Relaxed structures: I4/mcm W5Si3(110) on P41212 TeO2(110)

3 cells of W5Si3(110) on 2 of TeO2(110), with [1-1-3] along [1-1-1]; the film is strained by +2.9% and −0.5% in the plane and −0.6% along its normal. The learned potential PET-MAD placed the film on the substrate, for up to three pairs of terminations. DFT then relaxed up to 6 Å on each side of the interface, with the rest of the substrate held and the rest of the film rigid, and the same atoms of each slab alone.

The interface (96 O, 36 Si, 48 Te and 60 W atoms), relaxed in r2SCAN+rVV10:
240
Lattice="6.7541 7.6001 0 -6.7541 7.6001 0 0 0 50.4" pbc="T T F"
O -1.615 2.938 7.568
O -1.615 10.538 7.568
Te -3.117 9.831 8.264
Te 3.637 9.831 8.264
Te -0.508 7.58 8.373
Te 6.246 7.58 8.373
O -2.409 7.999 8.57
O 4.346 7.999 8.57
O -0.55 6.059 9.44
O -0.55 13.659 9.44
O 0.322 1.213 9.49
O 0.322 8.813 9.49
O -2.956 10.078 10.172
O 3.799 10.078 10.172
O -3.834 5.314 10.276
O 2.92 5.314 10.276
O 1.272 3.252 11.045
O 1.272 10.852 11.045
O -1.398 4.215 11.298
O -1.397 11.815 11.298
Te -3.483 3.938 11.424
Te 3.271 3.938 11.424
Te -0.212 5.653 11.521
Te -0.212 13.253 11.521
Te 0.09 1.887 11.563
Te 0.089 9.486 11.563
Te -3.449 7.555 11.693
Te 3.306 7.555 11.693
O -1.404 7.076 11.922
O 5.351 7.076 11.922
O -5.496 8.042 11.994
O 1.258 8.042 11.994
O -3.836 6.146 12.911
O 2.918 6.145 12.911
O -3.009 8.956 12.913
O 3.745 8.956 12.913
O 0.411 2.395 13.578
O -0.378 5.246 13.621
O 0.411 9.995 13.578
O -0.378 12.846 13.621
O -2.041 3.311 14.535
O 2.041 4.289 14.535
O -2.041 10.911 14.535
O 2.041 11.889 14.535
Te 0 3.8 14.788
Te 0 11.4 14.788
Te -3.531 5.7 14.942
Te 3.223 5.7 14.942
Te -3.223 9.5 14.942
Te 3.531 9.5 14.942
Te 0 0 15.096
Te 0 7.6 15.096
O -4.713 7.111 15.349
O 2.041 7.111 15.349
O -2.041 8.089 15.349
O 4.713 8.089 15.349
O 0.407 1.411 16.278
O -0.407 6.189 16.278
O 0.407 9.011 16.278
O -0.407 13.789 16.278
O -3.784 5.211 16.983
O 2.97 5.211 16.983
O -2.97 9.989 16.983
O 3.784 9.989 16.983
O 1.336 3.311 17.912
O -1.336 4.289 17.912
O 1.336 10.911 17.912
O -1.336 11.889 17.912
Te -3.377 3.8 18.165
Te 3.377 3.8 18.165
Te 0.154 1.9 18.319
Te -0.154 5.7 18.319
Te 0.154 9.5 18.319
Te -0.154 13.3 18.319
Te -3.377 7.6 18.473
Te 3.377 7.6 18.473
O -1.336 7.111 18.726
O 5.418 7.111 18.726
O -5.418 8.089 18.726
O 1.336 8.089 18.726
O -3.784 6.189 19.655
O 2.97 6.189 19.655
O -2.97 9.011 19.655
O 3.784 9.011 19.655
O 0.407 2.389 20.36
O -0.407 5.211 20.36
O 0.407 9.989 20.36
O -0.407 12.811 20.36
O -2.041 3.311 21.289
O 2.041 4.289 21.289
O -2.041 10.911 21.289
O 2.041 11.889 21.289
Te 0 3.8 21.542
Te 0 11.4 21.542
Te -3.531 5.7 21.696
Te 3.223 5.7 21.696
Te -3.223 9.5 21.696
Te 3.531 9.5 21.696
Te 0 0 21.85
Te 0 7.6 21.85
O -4.713 7.111 22.103
O 2.041 7.111 22.103
O -2.041 8.089 22.103
O 4.713 8.089 22.103
O -0.473 6.16 22.949
O 0.423 1.362 23.083
O -0.365 13.768 23.051
O 0.4 8.953 23.17
O -3.8 5.16 23.742
O 2.914 5.182 23.699
O -3.005 9.951 23.691
O 3.778 9.973 23.718
O -1.316 11.839 24.339
O -1.29 4.25 24.65
O 1.361 3.27 24.817
O 1.351 10.837 24.848
Te -3.319 3.754 24.937
Te -3.29 11.386 24.854
Te -0.193 5.752 25.006
Te -0.16 13.209 24.969
Te 0.112 9.445 25.059
Te 0.242 1.804 25.199
O -1.459 7.134 25.378
O 5.51 6.972 25.613
O -5.185 8.047 25.59
Te 3.358 7.684 25.672
O 1.235 8.146 25.779
Te -3.316 7.682 26.324
O -2.785 9.398 26.318
O 3.894 9.307 26.4
O -0.735 11.847 26.788
O -0.28 5.25 26.991
O 0.287 2.398 27.206
O 3.169 6.657 27.192
Te 1.1 4.081 27.669
O -3.209 7.899 28.447
O -0.608 9.53 28.596
Te -0.711 11.458 28.568
O 1.297 11.449 28.653
O -3.033 11.522 28.691
Te 4.816 7.842 29.011
Te -2.003 5.006 29.123
O -5.333 6.49 29.143
O 1.465 7.935 29.299
W -3.564 7.169 30.077
W 3.039 4.104 30.335
Si 1.555 6.519 30.31
Si 1.593 11.299 30.281
Si 1.511 1.821 30.443
W 0.341 4.187 30.414
W -0.007 9.037 30.399
W 0.187 14.316 30.444
W 2.781 8.964 30.496
W -0.878 6.603 31.308
W -0.793 11.81 31.331
W -0.892 1.549 31.352
W -2.977 3.974 31.404
W 3.907 6.514 31.365
W -2.797 9.266 31.422
W 1.505 12.877 32.55
Si -2.997 6.516 32.611
W -5.227 7.846 32.627
Si -0.78 3.985 32.691
W 1.556 7.821 32.721
Si -2.952 11.734 32.747
W 1.532 2.788 32.814
W 1.477 5.313 32.769
Si -0.72 9.059 32.771
Si 3.8 9.197 32.751
W 1.466 10.367 32.797
Si -0.791 14.243 32.766
W -0.823 1.534 34.082
W -2.868 4.04 34.113
W -0.893 6.597 34.062
W 3.854 6.575 34.125
W -2.859 9.149 34.072
W -0.835 11.662 34.102
W -3.853 6.591 35.024
Si 1.493 6.604 34.999
Si -5.223 9.04 34.986
Si 1.525 11.768 34.96
W 2.893 4.048 35.115
W 0.141 4.084 35.087
W 0.161 9.093 35.115
W 2.893 9.114 35.1
W 0.176 14.176 35.065
Si -1.851 2.781 36.099
Si -1.85 5.316 36.096
Si -1.851 7.848 36.099
Si 4.904 7.849 36.096
Si -1.85 10.383 36.096
Si -1.851 12.915 36.099
W 0.164 1.515 37.097
W 0.164 6.582 37.097
W 2.887 6.582 37.094
W -3.867 9.116 37.094
W 0.164 11.648 37.097
W 2.887 11.649 37.094
Si 1.527 4.049 37.215
Si -5.227 6.583 37.215
Si 1.527 9.116 37.215
W -0.856 4.049 38.116
W -2.846 6.581 38.115
W -0.856 9.116 38.116
W 3.908 9.115 38.115
W -2.846 11.648 38.115
W -0.856 14.183 38.116
W 1.527 2.778 39.428
W 1.525 5.319 39.426
W 1.527 7.845 39.428
W -5.229 7.853 39.426
W 1.525 10.386 39.426
W 1.527 12.912 39.428
Si -0.751 1.513 39.477
Si -2.951 4.045 39.477
Si -0.751 6.58 39.477
Si 3.803 6.579 39.477
Si -2.951 9.112 39.477
Si -0.751 11.647 39.477
W -0.807 4.049 40.849
W -0.807 9.116 40.849
W -0.807 14.182 40.849
W -2.897 6.581 40.852
W 3.857 9.114 40.852
W -2.897 11.648 40.852
W 0.157 1.513 41.791
Si 1.529 4.049 41.8
Si -5.226 6.582 41.8
W 0.157 6.58 41.791
W 2.898 6.575 41.794
W -3.856 9.109 41.794
Si 1.529 9.116 41.8
W 0.157 11.647 41.791
W 2.899 11.642 41.794
Si -1.844 2.782 42.88
Si -1.853 5.315 42.875
Si -1.844 7.849 42.88
Si 4.901 7.849 42.875
Si -1.853 10.382 42.875
Si -1.844 12.915 42.88

The strained slab of I4/mcm W5Si3(110) alone (36 Si and 60 W atoms), relaxed in r2SCAN+rVV10:
96
Lattice="6.7541 7.6001 0 -6.7541 7.6001 0 0 0 25.6" pbc="T T F"
Si 1.621 6.784 6.492
Si -5.133 9.318 6.492
Si 1.621 11.851 6.492
W 0.326 4.252 6.761
W 2.915 4.251 6.761
W -3.839 6.785 6.761
W 0.326 9.319 6.761
W 2.915 9.318 6.761
W 0.326 14.385 6.761
W -0.775 1.719 7.541
W -2.736 4.252 7.541
W -0.775 6.785 7.541
W 4.019 6.785 7.541
W -2.736 9.319 7.541
W -0.775 11.852 7.541
W 1.621 2.975 8.932
W 1.621 5.528 8.932
W 1.621 8.042 8.932
W -5.133 8.061 8.932
W 1.621 10.594 8.932
W 1.621 13.109 8.932
Si -0.667 4.251 8.957
Si -2.844 6.785 8.956
Si -0.667 9.318 8.957
Si 3.91 9.319 8.956
Si -2.844 11.852 8.956
Si -0.667 14.385 8.957
W -0.744 1.719 10.269
W -2.769 4.251 10.269
W -0.744 6.786 10.269
W 3.985 6.784 10.269
W -2.769 9.318 10.269
W -0.743 11.852 10.269
Si 1.621 6.785 11.197
Si -5.134 9.319 11.197
Si 1.621 11.852 11.197
W 0.25 4.252 11.289
W 2.992 4.252 11.288
W -3.762 6.785 11.288
W 0.25 9.318 11.289
W 2.992 9.318 11.288
W 0.25 14.385 11.289
Si -1.756 2.984 12.299
Si -1.756 5.519 12.296
Si -1.756 8.051 12.299
Si 4.999 8.053 12.296
Si -1.756 10.586 12.296
Si -1.756 13.118 12.299
W 0.259 1.718 13.297
W -3.772 4.252 13.294
W 0.259 6.785 13.297
W 2.982 6.785 13.294
W -3.772 9.319 13.294
W 0.259 11.851 13.297
Si 1.622 4.253 13.415
Si -5.132 6.786 13.415
Si 1.622 9.319 13.415
W -0.761 4.253 14.315
W -2.751 6.784 14.315
W 5.993 6.786 14.315
W -0.761 9.319 14.315
W 4.003 9.318 14.315
W -2.751 11.851 14.315
W 1.622 2.982 15.627
W 1.62 5.522 15.626
W 1.622 8.048 15.627
W -5.134 8.056 15.626
W 1.62 10.589 15.626
W 1.622 13.115 15.627
Si -0.656 1.716 15.677
Si -2.856 4.249 15.676
Si -0.656 6.783 15.677
Si 3.898 6.782 15.676
Si -2.856 9.315 15.676
Si -0.656 11.85 15.677
W -0.712 4.252 17.049
W -0.712 9.319 17.049
W -0.712 14.386 17.049
W -2.802 6.784 17.052
W 3.952 9.318 17.052
W -2.802 11.851 17.052
W 0.252 1.716 17.991
W -3.761 4.245 17.993
Si 1.623 4.252 18
Si -5.131 6.785 18
W 0.252 6.783 17.991
W 2.993 6.779 17.993
W -3.761 9.312 17.993
Si 1.623 9.319 18
W 0.252 11.85 17.991
Si -1.749 2.985 19.08
Si -1.758 5.519 19.075
Si -1.749 8.052 19.08
Si 4.996 8.052 19.075
Si -1.758 10.585 19.075
Si -1.749 13.118 19.08

The interface (96 O, 36 Si, 48 Te and 60 W atoms), relaxed in r2SCAN+rVV10:
240
Lattice="6.7541 7.6001 0 -6.7541 7.6001 0 0 0 48" pbc="T T F"
O -1.953 8.599 6.61
O 4.801 8.599 6.61
Te 0.072 0.448 7.074
Te 0.072 8.049 7.074
Te -3.47 9.582 7.078
Te 3.284 9.582 7.078
O -4.538 8.049 7.343
O 2.216 8.049 7.343
O 0.128 1.951 8.186
O -0.343 6.646 8.211
O 0.128 9.551 8.186
O -0.343 14.246 8.211
O -3.023 9.997 8.889
O 3.731 9.997 8.889
O -3.843 5.323 8.952
O 2.911 5.323 8.952
O -1.318 4.394 9.697
O -1.318 11.994 9.697
O 1.33 3.455 10.039
O 1.33 11.055 10.039
Te -3.39 4.003 10.115
Te 3.364 4.003 10.115
Te -0.14 5.776 10.208
Te -0.14 13.376 10.208
Te 0.114 2.041 10.313
Te 0.114 9.641 10.313
Te -3.392 7.571 10.403
Te 3.362 7.571 10.403
O -5.483 8.149 10.482
O 1.271 8.149 10.482
O -1.395 7.1 10.765
O 5.359 7.1 10.765
O -3.886 6.176 11.613
O 2.868 6.176 11.613
O -3.049 8.986 11.628
O 3.705 8.986 11.628
O -0.398 5.154 12.247
O -0.398 12.754 12.247
O 0.426 2.323 12.388
O 0.426 9.923 12.388
O -2.041 3.311 13.254
O 2.041 4.289 13.254
O -2.041 10.911 13.254
O 2.041 11.889 13.254
Te 0 3.8 13.507
Te 0 11.4 13.507
Te -3.531 5.7 13.661
Te 3.223 5.7 13.661
Te -3.223 9.5 13.661
Te 3.531 9.5 13.661
Te 0 0 13.816
Te 0 7.6 13.816
O -4.713 7.111 14.068
O 2.041 7.111 14.068
O -2.041 8.089 14.068
O 4.713 8.089 14.068
O 0.407 1.411 14.997
O -0.407 6.189 14.997
O 0.407 9.011 14.997
O -0.407 13.789 14.997
O -3.784 5.211 15.702
O 2.97 5.211 15.702
O -2.97 9.989 15.702
O 3.784 9.989 15.702
O 1.336 3.311 16.631
O -1.336 4.289 16.631
O 1.336 10.911 16.631
O -1.336 11.889 16.631
Te -3.377 3.8 16.884
Te 3.377 3.8 16.884
Te 0.154 1.9 17.038
Te -0.154 5.7 17.038
Te 0.154 9.5 17.038
Te -0.154 13.3 17.038
Te -3.377 7.6 17.192
Te 3.377 7.6 17.192
O -1.336 7.111 17.445
O 5.418 7.111 17.445
O -5.418 8.089 17.445
O 1.336 8.089 17.445
O -3.784 6.189 18.374
O 2.97 6.189 18.374
O -2.97 9.011 18.374
O 3.784 9.011 18.374
O 0.407 2.389 19.079
O -0.407 5.211 19.079
O 0.407 9.989 19.079
O -0.407 12.811 19.079
O -2.041 3.311 20.008
O 2.041 4.289 20.008
O -2.041 10.911 20.008
O 2.041 11.889 20.008
Te 0 3.8 20.261
Te 0 11.4 20.261
Te -3.531 5.7 20.415
Te 3.223 5.7 20.415
Te -3.223 9.5 20.415
Te 3.531 9.5 20.415
Te 0 0 20.57
Te 0 7.6 20.57
O -4.713 7.111 20.823
O 2.041 7.111 20.823
O -2.041 8.089 20.823
O 4.713 8.089 20.823
O -0.384 13.719 21.642
O -0.483 6.197 21.742
O 0.389 9.012 21.756
O 0.395 1.353 21.906
O -3.636 5.213 22.413
O 2.92 5.167 22.437
O -2.947 9.974 22.466
O 3.897 9.989 22.494
O 1.383 10.966 23.118
O -1.327 11.946 23.337
O 1.377 3.23 23.522
O -1.277 4.254 23.583
Te -3.337 11.396 23.633
Te -3.356 3.86 23.672
Te 3.413 7.734 23.737
Te 0.192 1.796 23.812
Te -0.121 5.728 23.796
Te 0.237 9.614 23.762
Te -0.134 13.361 23.753
O 5.518 7.3 23.881
O 1.375 8.16 24.159
O -1.375 6.948 24.517
O -5.394 8.099 24.486
O 3.188 6.171 24.85
O -4.022 5.787 25.026
Te -3.386 7.483 25.043
O 3.757 8.696 25.298
O 0.629 5.129 25.638
O 0.769 10.514 25.613
O -0.601 13.044 25.742
Te 3.381 6.903 26.758
Te 0.007 11.666 26.898
O -3.469 7.681 26.987
O -1.632 10.717 27.041
O 1.212 2.565 27.115
O -1.361 4.07 27.146
O 3.008 4.892 27.119
Te 0.5 4.372 27.327
O -3.699 4.761 27.629
Te -0.217 8.194 27.665
Si -3.584 7.418 28.657
Si 3.305 4.676 28.775
W 1.92 2.205 28.93
W -2.253 4.561 28.897
W -2.117 9.955 28.911
Si 3.302 9.45 28.964
W 1.763 12.214 29.025
W 4.635 7.127 29.149
W 1.89 7.205 29.058
W -1.328 6.908 29.826
W 0.888 9.783 29.82
W 0.946 4.66 29.917
W -5.872 7.219 29.871
W -1.138 2.142 29.958
W -1.162 12.31 29.955
Si -1.243 4.614 31.246
W -3.572 5.898 31.22
Si -1.242 9.635 31.227
W 3.204 10.945 31.249
Si 0.987 2.095 31.259
W 3.234 5.887 31.301
Si 0.874 7.135 31.281
W -3.511 8.411 31.265
W 3.181 8.416 31.326
W -3.503 10.96 31.285
Si 0.921 12.187 31.343
Si 5.535 7.206 31.359
W -1.166 2.106 32.606
W -1.185 7.145 32.644
W -5.865 7.177 32.63
W 0.838 9.7 32.612
W 0.866 4.616 32.662
W -1.186 12.232 32.655
Si -3.528 7.138 33.525
Si 3.211 9.726 33.541
W -2.171 4.62 33.606
Si 3.214 4.617 33.553
W 1.845 7.155 33.646
W -4.887 9.686 33.633
W -2.16 9.685 33.626
W 1.858 12.226 33.647
W 4.58 7.178 33.661
Si -0.159 0.826 34.647
Si -0.158 3.36 34.644
Si -0.159 5.892 34.647
Si -0.158 8.427 34.644
Si -0.159 10.959 34.647
Si -0.158 13.494 34.644
W 1.856 4.626 35.645
W -4.898 7.159 35.645
W -2.175 7.16 35.642
W 1.856 9.693 35.645
W 4.579 9.693 35.642
W -2.175 12.227 35.642
Si -3.535 4.627 35.763
Si 3.219 7.16 35.763
Si -3.535 9.694 35.763
W 0.836 2.094 36.663
W -1.153 4.625 36.663
W 0.836 7.16 36.663
W 5.601 7.159 36.663
W -1.153 9.692 36.663
W 0.836 12.227 36.663
Si -1.259 2.09 38.024
Si 0.941 4.624 38.025
W -3.537 5.897 37.974
W 3.219 5.889 37.975
Si -5.813 7.158 38.025
Si -1.259 7.157 38.024
W -3.535 8.423 37.975
W 3.218 8.43 37.974
Si 0.941 9.691 38.025
W -3.537 10.964 37.974
W 3.219 10.956 37.975
Si -1.259 12.223 38.024
W 0.885 2.093 39.397
W -1.204 4.625 39.4
W 0.885 7.16 39.397
W 5.55 7.159 39.4
W -1.204 9.692 39.4
W 0.885 12.227 39.397
Si -3.533 4.626 40.348
W 1.85 4.624 40.339
W -4.904 7.158 40.339
W -2.163 7.153 40.341
Si 3.221 7.16 40.348
Si -3.533 9.693 40.348
W 1.85 9.691 40.339
W 4.591 9.686 40.341
W -2.163 12.22 40.341
Si -0.152 0.826 41.428
Si -0.161 3.36 41.423
Si -0.152 5.893 41.428
Si -0.161 8.426 41.423
Si -0.152 10.96 41.428
Si -0.161 13.493 41.423

The interface (96 O, 36 Si, 48 Te and 60 W atoms), relaxed in r2SCAN+rVV10:
240
Lattice="6.7541 7.6001 0 -6.7541 7.6001 0 0 0 50.4" pbc="T T F"
O -1.615 2.938 7.405
O -1.615 10.538 7.405
Te -3.117 9.831 8.101
Te 3.637 9.831 8.101
Te -0.508 7.58 8.21
Te 6.246 7.58 8.21
O -2.409 7.999 8.407
O 4.346 7.999 8.407
O 0.322 1.213 9.327
O -0.55 6.059 9.277
O 0.322 8.813 9.327
O -0.55 13.659 9.277
O -2.956 10.078 10.009
O 3.799 10.078 10.009
O -3.834 5.314 10.113
O 2.92 5.314 10.113
O 1.272 3.252 10.882
O 1.272 10.852 10.882
O -1.398 4.215 11.135
O -1.397 11.815 11.135
Te -3.483 3.938 11.261
Te 3.271 3.938 11.261
Te 0.09 1.887 11.4
Te -0.212 5.653 11.358
Te 0.089 9.486 11.4
Te -0.212 13.253 11.358
Te -3.449 7.555 11.53
Te 3.306 7.555 11.53
O -1.404 7.076 11.759
O 5.351 7.076 11.759
O -5.496 8.042 11.831
O 1.258 8.042 11.831
O -3.836 6.146 12.748
O 2.918 6.145 12.748
O -3.009 8.956 12.75
O 3.745 8.956 12.75
O 0.411 2.395 13.415
O 0.411 9.995 13.415
O -0.378 5.246 13.458
O -0.378 12.846 13.458
O -2.041 3.311 14.371
O 2.041 4.289 14.371
O -2.041 10.911 14.371
O 2.041 11.889 14.371
Te 0 3.8 14.624
Te 0 11.4 14.624
Te -3.531 5.7 14.779
Te 3.223 5.7 14.779
Te -3.223 9.5 14.779
Te 3.531 9.5 14.779
Te 0 0 14.933
Te 0 7.6 14.933
O -4.713 7.111 15.186
O 2.041 7.111 15.186
O -2.041 8.089 15.186
O 4.713 8.089 15.186
O 0.407 1.411 16.115
O -0.407 6.189 16.115
O 0.407 9.011 16.115
O -0.407 13.789 16.115
O -3.784 5.211 16.82
O 2.97 5.211 16.82
O -2.97 9.989 16.82
O 3.784 9.989 16.82
O 1.336 3.311 17.749
O -1.336 4.289 17.749
O 1.336 10.911 17.749
O -1.336 11.889 17.749
Te -3.377 3.8 18.002
Te 3.377 3.8 18.002
Te 0.154 1.9 18.156
Te -0.154 5.7 18.156
Te 0.154 9.5 18.156
Te -0.154 13.3 18.156
Te -3.377 7.6 18.31
Te 3.377 7.6 18.31
O -1.336 7.111 18.563
O 5.418 7.111 18.563
O -5.418 8.089 18.563
O 1.336 8.089 18.563
O -3.784 6.189 19.492
O 2.97 6.189 19.492
O -2.97 9.011 19.492
O 3.784 9.011 19.492
O 0.407 2.389 20.197
O -0.407 5.211 20.197
O 0.407 9.989 20.197
O -0.407 12.811 20.197
O -2.041 3.311 21.126
O 2.041 4.289 21.126
O -2.041 10.911 21.126
O 2.041 11.889 21.126
Te 0 3.8 21.379
Te 0 11.4 21.379
Te -3.531 5.7 21.533
Te 3.223 5.7 21.533
Te -3.223 9.5 21.533
Te 3.531 9.5 21.533
Te 0 0 21.687
Te 0 7.6 21.687
O -4.713 7.111 21.94
O 2.041 7.111 21.94
O -2.041 8.089 21.94
O 4.713 8.089 21.94
O -0.429 6.16 22.816
O 0.423 1.395 22.882
O 0.395 9.027 22.883
O -0.458 13.816 22.922
O 3.036 5.136 23.556
O -3.769 5.162 23.568
O -2.902 9.962 23.555
O 3.813 9.969 23.569
O -1.267 4.279 24.449
O 1.39 3.259 24.614
O 1.414 10.867 24.643
O -1.207 11.852 24.668
Te -3.299 3.772 24.782
Te -0.092 5.728 24.82
Te -3.32 11.33 24.778
Te 0.191 9.447 24.899
Te -0.052 13.328 24.888
Te 0.179 1.848 24.969
O -1.2 7.202 25.23
O 1.428 8.071 25.224
Te -3.281 7.752 25.316
Te 3.474 7.777 25.291
O -5.38 8.071 25.406
O 5.488 6.969 25.603
O -2.833 9.303 26.209
O 3.89 9.287 26.222
O -0.406 5.263 26.82
O 2.881 6.699 26.833
O -3.464 6.661 26.888
O 0.184 2.378 27.019
O 0.292 12.743 27.037
O 0.352 9.758 27.11
O 2.266 4.191 27.418
Te 0.429 3.994 27.904
Te 0.438 11.281 28.125
Te 3.655 5.506 28.165
O 2.314 11.35 28.625
Te -2.539 7.348 28.661
O 0.902 6.233 29.329
Si -2.255 4.938 29.598
O -5.767 7.634 29.58
Si 4.427 7.658 29.644
Si -2.456 10.142 29.744
W 2.462 6.314 30.553
W -4.284 8.707 30.613
W 2.372 11.363 30.609
Si 0.935 13.782 30.585
Si 0.943 3.324 30.693
W -0.405 6.383 30.715
Si 0.951 9.057 30.675
W -0.423 11.376 30.681
W -0.353 1.08 30.759
W 3.242 3.957 31.526
W -1.418 3.664 31.575
W 5.301 6.144 31.603
W -3.4 6.228 31.559
W -1.415 8.665 31.577
W 3.356 8.879 31.551
W 0.922 4.972 32.871
W 0.944 7.536 32.938
W 0.994 2.44 33.047
Si -1.36 6.217 33.007
Si 3.205 6.318 32.972
W -5.842 7.498 32.95
Si -3.538 8.71 32.96
Si 5.416 8.841 33
W 0.95 10.071 32.995
Si -1.344 11.285 32.979
Si 3.232 11.345 32.986
W 0.961 12.594 33.013
W -1.399 3.721 34.326
W -3.465 6.248 34.327
W 5.351 6.256 34.319
W -1.426 8.784 34.31
W 3.311 8.791 34.322
W -3.439 11.328 34.295
Si 0.965 3.815 35.22
Si 0.944 8.775 35.222
Si 0.952 13.893 35.238
W -0.405 1.182 35.336
W -0.405 6.249 35.336
W 2.318 6.246 35.337
W -4.436 8.779 35.337
W -0.405 11.316 35.336
W 2.318 11.312 35.337
Si -2.422 4.98 36.334
Si 4.333 4.981 36.331
Si -2.421 7.515 36.331
Si 4.332 7.514 36.334
Si -2.422 10.047 36.334
Si 4.333 10.048 36.331
W -0.407 3.714 37.332
W 2.316 3.714 37.329
W -4.438 6.248 37.329
W -0.407 8.78 37.332
W 2.316 8.781 37.329
W -0.407 13.847 37.332
Si 0.956 1.181 37.45
Si 0.956 6.248 37.45
Si 0.956 11.315 37.45
W 3.333 6.242 38.352
W -1.422 6.252 38.355
W -3.421 8.776 38.352
W 5.332 8.785 38.355
W -1.422 11.318 38.355
W 3.333 11.309 38.352
W 0.934 2.44 39.674
Si -1.326 3.696 39.685
Si 3.235 3.722 39.683
W 0.976 4.986 39.676
Si 5.428 6.229 39.685
Si -3.519 6.256 39.683
W -5.778 7.519 39.676
W 0.934 7.507 39.674
Si -1.326 8.762 39.685
Si 3.235 8.789 39.683
W 0.976 10.052 39.676
W 0.934 12.573 39.674
W -1.41 6.117 41.102
W 3.32 6.375 41.103
W 5.345 8.65 41.102
W -3.434 8.909 41.103
W -1.41 11.184 41.102
W 3.32 11.442 41.103
W -0.41 3.687 41.956
W 2.326 3.732 41.958
W -4.428 6.266 41.958
W -0.41 8.753 41.956
W 2.326 8.799 41.958
W -0.41 13.82 41.956
Si 0.959 1.182 42.065
Si 0.959 6.248 42.065
Si 0.959 11.315 42.065
Si 4.332 4.981 42.976
Si -2.423 7.514 42.976
Si 4.331 10.048 42.976

The strained slab of I4/mcm W5Si3(110) alone (36 Si and 60 W atoms), relaxed in r2SCAN+rVV10:
96
Lattice="6.7541 7.6001 0 -6.7541 7.6001 0 0 0 26.88" pbc="T T F"
Si -2.411 5.054 6.829
Si 4.343 7.588 6.829
Si -2.411 10.121 6.829
Si 0.966 3.788 7.651
Si 0.966 8.855 7.651
Si 0.966 13.922 7.651
W 2.34 6.353 7.85
W -4.414 8.886 7.85
W -0.407 11.356 7.85
W 2.34 11.419 7.85
W -0.407 1.223 7.85
W -0.407 6.29 7.85
W -1.427 3.639 8.683
W 3.359 3.936 8.683
W 5.327 6.172 8.683
W -3.395 6.47 8.683
W -1.427 8.706 8.683
W 3.359 9.003 8.683
W 1.005 2.538 10.058
W 0.928 5.037 10.058
Si -1.304 6.328 10.105
Si 3.236 6.313 10.105
W -5.827 7.571 10.058
W 1.004 7.605 10.058
Si -3.518 8.846 10.105
Si 5.45 8.862 10.105
W 0.928 10.104 10.058
Si -1.304 11.394 10.105
Si 3.236 11.38 10.105
W 1.005 12.671 10.058
W -1.401 3.779 11.415
W 3.333 3.796 11.415
W -3.421 6.33 11.415
W 5.353 6.313 11.415
W -1.401 8.846 11.415
W 3.333 8.863 11.415
Si 0.965 3.788 12.325
Si 0.966 8.855 12.325
Si 0.966 13.921 12.325
W -0.395 1.256 12.44
W -0.395 6.323 12.44
W 2.328 6.32 12.441
W -4.426 8.853 12.441
W -0.395 11.389 12.44
W 2.328 11.386 12.441
Si -2.411 5.054 13.438
Si 4.343 5.055 13.435
Si -2.411 7.589 13.435
Si 4.343 7.588 13.438
Si -2.411 10.121 13.438
Si 4.344 10.122 13.435
W -0.396 3.788 14.436
W 2.327 3.788 14.433
W -4.428 6.322 14.433
W -0.396 8.854 14.436
W 2.327 8.855 14.433
W -0.396 13.921 14.436
Si 0.967 1.256 14.554
Si 0.967 6.322 14.554
Si 0.967 11.389 14.554
W -1.412 6.326 15.458
W 3.344 6.316 15.456
W -3.41 8.85 15.456
W 5.343 8.859 15.458
W -1.412 11.392 15.458
W 3.344 11.383 15.456
W 0.944 2.514 16.778
Si -1.316 3.77 16.788
Si 3.246 3.796 16.787
W 0.986 5.06 16.779
Si -3.509 6.33 16.787
Si 5.438 6.303 16.788
W -5.768 7.593 16.779
W 0.944 7.581 16.778
Si -1.316 8.836 16.788
Si 3.246 8.863 16.787
W 0.986 10.126 16.779
W 0.944 12.648 16.778
W -3.424 3.916 18.207
W -1.399 6.191 18.206
W 3.33 6.449 18.207
W 5.355 8.724 18.206
W -3.424 8.983 18.207
W -1.399 11.258 18.206
W -0.4 3.76 19.06
W 2.336 3.806 19.061
W -4.418 6.34 19.061
W -0.4 8.827 19.06
W 2.336 8.873 19.061
W -0.4 13.894 19.06
Si 0.97 1.256 19.169
Si 0.97 6.322 19.169
Si 0.97 11.389 19.169
Si 4.342 5.055 20.08
Si -2.412 7.588 20.08
Si 4.342 10.122 20.08
